Relaxed structures from a DFT study of a free-standing (011) film of 8 cation layers cut from monoclinic (P21/c) ZrO2; with 3 H2O taken up on each face per 38 Å² cell

They can include metastable forms, forms that only their symmetry keeps from distorting, and reference structures, such as a clean host or a free molecule. Many lattices were held, and may come from another functional. Learned potentials proposed many of the starting structures, and made any amorphous part.

A film (12 H, 38 O and 16 Zr atoms), relaxed in r2SCAN+rVV10:
66
Lattice="5.1297 0 0 0.84 7.3948 0 0 0 31.9" pbc="T T F"
H 3.211 4.474 6.981
H 0.797 1.346 7.115
O 1.019 5.274 7.592
H 1.15 6.249 7.557
H 5.167 5.096 7.671
O 0.813 0.691 7.818
O 3.626 4.411 7.847
H 4.222 0.397 8.522
H 5.059 3.172 8.607
O 3.522 0.088 9.131
O 0.646 3.065 9.258
Zr 2.266 4.592 9.439
Zr 1.74 1.076 9.687
O 1.708 6.521 9.85
O 2.982 2.707 10.126
O 3.921 5.056 10.528
Zr 5.144 6.614 11.017
O 0.253 1.234 11.219
Zr 4.634 3.2 11.349
O 1.095 4.6 11.444
O 2.66 0.381 11.562
O 3.434 3.625 12.892
O 5.806 6.654 13.03
Zr 1.409 0.737 13.12
O 0.676 2.747 13.271
Zr 1.776 4.723 13.459
O 3.038 6.278 13.89
O 3.032 1.28 14.268
Zr 4.267 2.825 14.743
O 5.356 4.805 14.941
Zr 4.675 6.829 15.031
O 0.27 0.899 15.137
O 2.598 3.93 15.301
O 3.456 7.246 16.598
O 4.944 2.883 16.762
Zr 1.379 4.347 16.868
O 5.827 6.371 16.958
Zr 0.947 0.956 17.156
O 2.182 2.501 17.631
O 3.017 4.899 18.008
Zr 4.279 6.453 18.44
O 4.538 1.035 18.628
Zr 3.806 3.044 18.779
O 5.378 4.523 18.869
O 1.781 0.156 19.007
O 2.555 3.401 20.337
O 4.962 6.577 20.455
Zr 0.582 0.583 20.551
O 4.963 2.548 20.68
Zr 0.912 4.564 20.882
O 2.136 6.121 21.371
O 2.235 1.075 21.774
O 4.348 4.656 22.049
Zr 3.476 2.706 22.212
Zr 3.792 6.585 22.46
O 4.571 0.717 22.641
O 1.694 3.694 22.768
H 0.158 0.612 23.293
H 0.995 3.385 23.377
O 4.403 3.091 24.081
O 2.433 6.766 24.054
H 0.893 6.081 24.228
H 4.909 4.927 24.342
O 5.04 5.903 24.306
H 4.42 2.436 24.784
H 2.849 6.702 24.919

A film (12 H, 38 O and 16 Zr atoms), relaxed in r2SCAN+rVV10:
66
Lattice="5.1297 0 0 0.84 7.3948 0 0 0 32" pbc="T T F"
H 3.211 4.442 7.005
H 0.802 1.342 7.142
O 1.023 5.259 7.609
H 1.152 6.235 7.575
H 5.172 5.081 7.689
O 0.819 0.684 7.842
O 3.627 4.385 7.87
H 4.225 0.388 8.546
H 5.062 3.161 8.633
O 3.526 0.08 9.157
O 0.648 3.054 9.285
Zr 2.269 4.58 9.464
Zr 1.742 1.064 9.713
O 1.709 6.508 9.869
O 2.98 2.695 10.162
O 3.928 5.043 10.544
Zr 5.149 6.601 11.042
O 0.253 1.222 11.245
Zr 4.638 3.191 11.374
O 1.099 4.594 11.471
O 2.656 0.355 11.588
O 3.446 3.633 12.921
Zr 1.412 0.728 13.149
O 5.808 6.643 13.059
O 0.682 2.738 13.293
Zr 1.777 4.713 13.49
O 3.031 6.27 13.942
O 3.05 1.272 14.273
Zr 4.273 2.82 14.77
O 5.355 4.798 14.973
Zr 4.683 6.827 15.058
O 0.28 0.901 15.166
O 2.585 3.895 15.329
O 3.476 7.278 16.627
O 4.941 2.878 16.796
Zr 1.38 4.345 16.9
O 5.837 6.373 16.979
Zr 0.948 0.955 17.189
O 2.166 2.504 17.702
O 3.043 4.899 17.996
Zr 4.286 6.46 18.465
O 4.535 1.038 18.67
Zr 3.813 3.06 18.813
O 5.388 4.545 18.902
O 1.766 0.117 19.032
O 2.571 3.479 20.374
O 4.965 6.567 20.493
Zr 0.584 0.594 20.582
O 4.977 2.584 20.693
Zr 0.902 4.586 20.928
O 2.13 6.136 21.463
O 2.252 1.095 21.743
Zr 3.473 2.72 22.236
O 4.362 4.675 22.164
Zr 3.823 6.635 22.487
O 4.609 0.773 22.596
O 1.665 3.682 22.836
H 0.089 0.786 23.349
H 1.023 3.248 23.42
H 5.317 5.074 24.1
O 2.57 6.862 24.137
O 4.158 2.771 24.174
O 5.248 6.026 24.263
H 1.083 6.342 24.258
H 3.831 3.431 24.791
H 2.997 6.937 24.995

A film (12 H, 38 O and 16 Zr atoms), relaxed in r2SCAN+rVV10:
66
Lattice="5.1297 0 0 0.84 7.3948 0 0 0 32" pbc="T T F"
H 3.065 4.204 6.987
H 1.391 0.336 7.189
H 4.979 4.811 7.721
O 0.813 5.129 7.715
O 1.066 0.997 7.806
O 3.492 4.285 7.845
H 0.743 6.081 7.879
H 4.199 0.519 8.558
H 5.131 2.98 8.634
O 3.558 0.088 9.145
O 0.612 2.991 9.387
Zr 2.239 4.524 9.494
Zr 1.748 1.045 9.745
O 1.699 6.484 9.81
O 2.965 2.669 10.249
O 3.935 5.022 10.511
Zr 5.16 6.574 11.051
O 0.242 1.18 11.288
Zr 4.639 3.173 11.399
O 1.098 4.597 11.487
O 2.644 0.274 11.605
O 3.463 3.666 12.95
O 5.8 6.615 13.079
Zr 1.407 0.706 13.168
O 0.688 2.73 13.305
Zr 1.772 4.7 13.517
O 3.008 6.264 14.005
O 3.067 1.263 14.255
Zr 4.273 2.815 14.79
O 5.349 4.79 15.004
Zr 4.684 6.823 15.077
O 0.284 0.901 15.182
O 2.569 3.859 15.351
O 3.491 7.307 16.649
O 4.935 2.87 16.818
Zr 1.375 4.342 16.923
O 5.84 6.375 16.996
Zr 0.946 0.956 17.21
O 2.152 2.508 17.746
O 3.052 4.901 17.994
Zr 4.287 6.465 18.483
O 4.532 1.041 18.695
Zr 3.813 3.065 18.832
O 5.389 4.551 18.921
O 1.757 0.104 19.05
O 2.578 3.5 20.395
O 4.963 6.569 20.513
Zr 0.582 0.599 20.601
O 4.979 2.592 20.711
Zr 0.9 4.593 20.949
O 2.125 6.145 21.491
O 2.257 1.103 21.748
O 4.362 4.683 22.19
Zr 3.473 2.728 22.255
Zr 3.822 6.644 22.506
O 4.609 0.781 22.613
O 1.663 3.684 22.856
H 0.09 0.792 23.366
H 1.022 3.252 23.442
H 5.323 5.087 24.117
O 4.157 2.774 24.194
O 2.571 6.886 24.155
O 5.249 6.038 24.284
H 1.082 6.358 24.28
H 3.835 3.436 24.811
H 2.997 6.969 25.013

A film (12 H, 38 O and 16 Zr atoms), relaxed in r2SCAN+rVV10:
66
Lattice="5.1297 0 0 0.84 7.3948 0 0 0 31.9" pbc="T T F"
H 3.087 4.813 7.001
H 1.014 5.875 7.427
O 0.888 4.934 7.607
H 5.328 1.94 7.749
H 5.002 4.822 7.725
O 0.407 0.997 7.853
O 3.504 4.871 7.866
H 4.674 0.61 8.224
H 3.937 6.621 8.493
O 3.369 0.045 8.956
O 0.752 3.003 9.474
Zr 2.175 4.51 9.501
O 1.604 6.539 9.725
Zr 1.706 1.135 9.803
O 3.14 2.648 10.025
O 3.889 5.078 10.551
Zr 5.143 6.602 11.033
O 0.2 1.17 11.282
Zr 4.682 3.209 11.277
O 1.115 4.675 11.458
O 2.642 0.408 11.553
O 3.448 3.616 12.877
O 5.793 6.638 13.054
Zr 1.392 0.73 13.16
O 0.706 2.753 13.249
Zr 1.803 4.712 13.472
O 3.046 6.279 13.892
O 3.04 1.274 14.271
Zr 4.274 2.828 14.712
O 5.369 4.794 14.951
Zr 4.686 6.827 15.035
O 0.281 0.905 15.134
O 2.617 3.928 15.307
O 3.442 7.242 16.593
O 4.937 2.871 16.765
Zr 1.372 4.343 16.864
O 5.82 6.377 16.948
Zr 0.944 0.947 17.188
O 2.178 2.502 17.629
O 3.011 4.892 18.009
Zr 4.256 6.459 18.428
O 4.512 1.023 18.65
Zr 3.826 3.046 18.739
O 5.394 4.533 18.846
O 1.771 0.16 19.022
O 2.577 3.368 20.347
O 4.944 6.497 20.442
Zr 0.537 0.568 20.622
O 5.019 2.607 20.617
Zr 0.916 4.57 20.866
O 2.17 6.094 21.35
O 2.08 1.129 21.874
Zr 3.514 2.642 22.096
O 4.455 4.633 22.174
O 4.468 0.775 22.425
Zr 3.884 6.662 22.399
O 1.85 3.732 22.943
H 2.122 4.551 23.406
H 0.544 3.169 23.675
O 4.812 2.782 24.046
O 2.556 6.302 24.034
H 5.02 1.84 24.154
H 1.059 6.351 24.174
O 5.172 6.239 24.291
H 5.046 5.299 24.474
H 2.973 6.36 24.899

A film (12 H, 38 O and 16 Zr atoms), relaxed in r2SCAN+rVV10:
66
Lattice="5.1297 0 0 0.84 7.3948 0 0 0 32.1" pbc="T T F"
H 4.959 2.365 7.009
O 4.862 3.314 7.185
H 3.91 3.573 7.213
H 1.679 4.102 7.209
H 1.226 0.142 7.468
O 2.428 4.344 7.77
O 1.046 0.975 7.916
H 4.172 0.287 8.633
H 5.312 3.097 8.687
O 3.522 0.083 9.319
O 0.64 2.995 9.577
Zr 2.243 4.518 9.766
Zr 1.732 1.042 9.86
O 1.633 6.468 9.88
O 2.993 2.632 10.431
O 4.011 4.983 10.576
Zr 5.158 6.581 11.186
O 0.239 1.154 11.437
Zr 4.669 3.142 11.532
O 2.602 0.207 11.731
O 1.117 4.616 11.651
O 3.493 3.697 13.084
O 5.801 6.613 13.234
Zr 1.411 0.696 13.313
O 0.708 2.726 13.438
Zr 1.792 4.705 13.676
O 3.011 6.271 14.172
O 3.09 1.265 14.368
Zr 4.288 2.817 14.919
O 5.362 4.79 15.155
Zr 4.704 6.832 15.219
O 0.296 0.913 15.33
O 2.586 3.858 15.492
O 3.49 7.314 16.786
O 4.94 2.873 16.962
Zr 1.379 4.35 17.062
O 5.843 6.387 17.135
Zr 0.955 0.958 17.377
O 2.168 2.521 17.865
O 3.047 4.908 18.153
Zr 4.274 6.481 18.616
O 4.523 1.04 18.852
Zr 3.841 3.063 18.932
O 5.412 4.554 19.038
O 1.771 0.147 19.21
O 2.601 3.413 20.541
O 4.954 6.514 20.633
Zr 0.549 0.587 20.814
O 5.036 2.63 20.812
Zr 0.928 4.594 21.062
O 2.177 6.119 21.553
O 2.099 1.155 22.051
Zr 3.53 2.668 22.289
O 4.47 4.658 22.375
O 4.482 0.795 22.616
Zr 3.897 6.685 22.593
O 1.865 3.754 23.14
H 2.135 4.575 23.601
H 0.561 3.189 23.868
O 4.829 2.797 24.235
O 2.567 6.335 24.227
H 5.038 1.855 24.335
H 1.067 6.381 24.373
O 5.181 6.27 24.496
H 5.057 5.33 24.681
H 2.984 6.398 25.091

A film (12 H, 38 O and 16 Zr atoms), relaxed in r2SCAN+rVV10:
66
Lattice="5.1297 0 0 0.84 7.3948 0 0 0 32.2" pbc="T T F"
H 0.814 3.788 7.014
H 0.37 2.327 7.121
O 5.138 3.244 7.084
H 3.302 4.041 7.377
H 1.33 0.17 7.525
O 2.555 4.428 7.86
O 1.139 0.992 7.989
H 4.125 0.244 8.697
H 5.304 3.096 8.766
O 3.517 0.079 9.428
O 0.625 3.025 9.649
Zr 2.257 4.535 9.82
Zr 1.737 1.056 9.963
O 1.621 6.476 9.962
O 2.988 2.652 10.501
O 3.979 5.004 10.72
Zr 5.161 6.587 11.286
O 0.24 1.172 11.524
Zr 4.661 3.161 11.632
O 2.607 0.238 11.825
O 1.103 4.625 11.752
O 3.475 3.679 13.181
O 5.801 6.631 13.33
Zr 1.41 0.708 13.41
O 0.699 2.732 13.537
Zr 1.786 4.713 13.766
O 3.015 6.274 14.248
O 3.077 1.27 14.483
Zr 4.281 2.821 15.018
O 5.358 4.794 15.244
Zr 4.698 6.834 15.315
O 0.29 0.915 15.427
O 2.586 3.874 15.589
O 3.479 7.301 16.88
O 4.937 2.877 17.058
Zr 1.377 4.351 17.157
O 5.837 6.386 17.231
Zr 0.951 0.958 17.47
O 2.168 2.518 17.951
O 3.038 4.906 18.26
Zr 4.268 6.478 18.711
O 4.519 1.039 18.943
Zr 3.835 3.061 19.031
O 5.406 4.551 19.134
O 1.769 0.151 19.305
O 2.593 3.404 20.637
O 4.95 6.512 20.728
Zr 0.545 0.583 20.907
O 5.03 2.626 20.907
Zr 0.923 4.59 21.156
O 2.174 6.114 21.645
O 2.094 1.15 22.149
Zr 3.525 2.662 22.386
O 4.465 4.653 22.468
O 4.478 0.791 22.712
Zr 3.892 6.68 22.688
O 1.861 3.749 23.236
H 2.131 4.57 23.697
H 0.557 3.186 23.963
O 4.824 2.794 24.331
O 2.562 6.33 24.322
H 5.034 1.852 24.432
H 1.063 6.375 24.466
O 5.177 6.263 24.587
H 5.053 5.323 24.773
H 2.979 6.392 25.186
